Relaxed structures: R3c Ag3AsSe3(11-20) on I4/mmm Ba2HfS4(110)

1 cell of Ag3AsSe3(11-20) on 1 of Ba2HfS4(110), with [1-10-1] along [1-10]; the film is strained by −0.7% and −2.9% in the plane and +2.1% along its normal. The learned potential PET-MAD placed the film on the substrate, for up to three pairs of terminations. DFT then relaxed up to 6 Å on each side of the interface, with the rest of the substrate held and the rest of the film rigid, and the same atoms of each slab alone.

The interface (24 Ag, 8 As, 14 Ba, 7 Hf, 28 S and 24 Se atoms), relaxed in r2SCAN+rVV10:
105
Lattice="6.9609 0 0 -3.4805 7.8686 0 0 0 60.48" pbc="T T F"
S 4.842 0.003 6.92
S 3.692 5.415 8.445
Hf 3.218 7.863 8.381
S 0.206 2.449 8.462
Ba 3.598 2.325 8.651
Ba 0.119 5.538 8.653
S -1.565 7.867 9.972
S 1.929 7.857 10.367
Ba 0.073 2.216 11.949
S 3.504 2.57 11.931
S 0.015 5.291 11.939
Hf -0.047 7.864 11.873
Ba 3.56 5.645 11.954
S 1.74 0 13.649
S 5.221 0 13.649
Hf 0 0 15.39
Ba 3.481 2.238 15.39
S 0 2.557 15.39
S 3.481 5.312 15.39
Ba 0 5.631 15.39
S 1.74 0 17.13
S 5.221 0 17.13
Hf 3.481 0 18.87
Ba 0 2.238 18.87
S 3.48 2.557 18.87
S 0 5.312 18.87
Ba 3.481 5.631 18.87
S 1.74 0 20.61
S 5.221 0 20.61
Hf 0 0 22.351
Ba 3.481 2.238 22.351
S 0 2.557 22.351
S 3.481 5.312 22.351
Ba 0 5.631 22.351
S 1.74 0 24.091
S 5.221 0 24.091
S 0.004 5.288 25.749
Ba 3.515 5.649 25.731
Ba 0.043 2.2 25.765
S 3.469 2.555 25.824
Hf -0.008 7.85 25.883
S 1.894 7.835 27.442
S -1.629 7.772 27.75
Ba 3.544 2.318 29.048
S 0.186 2.511 28.999
Ba 0.127 5.58 29.03
S 3.508 5.377 29.332
Hf 6.815 0.108 29.485
S 4.819 0.16 30.795
Ag 2.786 5.304 31.662
Se 1.345 0.078 31.888
Se -0.57 4.03 31.872
Ag 1.557 2.801 32.492
Ag 0.088 6.647 32.587
Se 3.868 2.43 33.593
As -0.155 0.366 33.822
As -1.827 4.506 33.847
Se 2.197 6.123 34.069
Ag 1.951 2.901 35.327
Se -1.865 7.772 35.466
Se -0.47 3.693 35.721
Ag 4.316 1.199 35.832
Ag 0.552 5.952 36.376
Ag 4.22 5.894 37.015
Ag 0.71 1.167 37.527
Se 3.084 3.692 37.643
Se 1.706 7.757 37.822
Ag -1.444 3.319 38.339
Se -1.272 6.401 39.388
As 3.59 0.512 39.553
As 1.85 4.447 39.602
Se 0.469 2.466 39.766
Ag -3.185 7.254 40.817
Se 3.447 3.821 41.333
Se 1.343 7.627 41.513
Ag -1.03 5.103 41.628
Ag 5.96 1.961 42.14
Ag 2.48 1.96 42.812
Ag 2.45 5.101 43.324
Se -2.137 7.626 43.439
Se -0.034 3.823 43.618
Ag 0.296 7.253 44.136
Se 3.949 2.466 45.185
As -1.63 4.447 45.35
As 0.11 0.512 45.399
Se 2.209 6.4 45.563
Ag 2.036 3.32 46.614
Se -1.774 7.756 47.13
Se -0.397 3.692 47.309
Ag 4.191 1.169 47.425
Ag 0.739 5.895 47.937
Ag 3.867 5.842 48.397
Ag 1.14 1.52 49.047
Se 1.938 7.848 49.282
Se 3.239 3.578 49.471
Ag -1.23 3.101 50.019
Se -0.956 6.195 50.467
As 3.819 0.296 51.102
Ag -3.135 7.186 51.429
As 2.035 4.261 51.542
Se 0.666 2.245 51.573
Ag -1.789 4.952 52.461
Ag 5.247 2.2 52.853
Se 1.708 7.426 52.904
Se 3.271 3.719 53.541

The strained slab of R3c Ag3AsSe3(11-20) alone (24 Ag, 8 As and 24 Se atoms), relaxed in r2SCAN+rVV10:
56
Lattice="6.9609 0 0 -3.4805 7.8686 0 0 0 35.84" pbc="T T F"
Se -0.207 3.682 6.868
Se -1.746 7.405 7.5
Ag 1.777 2.181 7.572
Ag 1.67 4.94 7.947
Se 4.139 2.235 8.831
As -1.461 4.265 8.833
Ag 0.359 7.177 8.999
As 0.335 0.281 9.279
Se 2.558 6.171 9.929
Ag 2.236 3.067 10.395
Se -0.244 3.59 10.912
Se -1.563 7.857 11.114
Ag 4.645 1.54 11.368
Ag 0.382 5.857 11.968
Ag 4.219 5.891 12.465
Ag 0.709 1.163 12.977
Se 3.082 3.688 13.093
Se 1.705 7.753 13.272
Ag -1.445 3.315 13.789
Se -1.273 6.397 14.838
As 3.589 0.509 15.003
As 1.849 4.443 15.052
Se 0.468 2.462 15.216
Ag -3.186 7.25 16.267
Se 3.446 3.818 16.783
Se 1.342 7.623 16.963
Ag -1.031 5.099 17.078
Ag 5.959 1.957 17.59
Ag 2.479 1.956 18.262
Ag 2.449 5.098 18.773
Se -2.138 7.622 18.889
Se -0.035 3.819 19.068
Ag 0.295 7.25 19.585
Se 3.948 2.463 20.635
As 0.109 0.509 20.849
As -1.631 4.443 20.799
Se 2.208 6.396 21.013
Ag 2.035 3.316 22.064
Se -1.775 7.752 22.579
Se -0.398 3.689 22.759
Ag 4.19 1.165 22.875
Ag 0.738 5.891 23.387
Ag 3.866 5.839 23.847
Ag 1.139 1.516 24.496
Se 1.937 7.844 24.732
Se 3.238 3.575 24.92
Ag -1.231 3.097 25.468
Se -0.957 6.191 25.916
As 3.818 0.292 26.551
Ag -3.136 7.182 26.879
Se 0.665 2.241 27.023
As 2.033 4.257 26.992
Ag -1.79 4.948 27.911
Ag 5.246 2.196 28.303
Se 1.707 7.423 28.354
Se 3.27 3.715 28.991
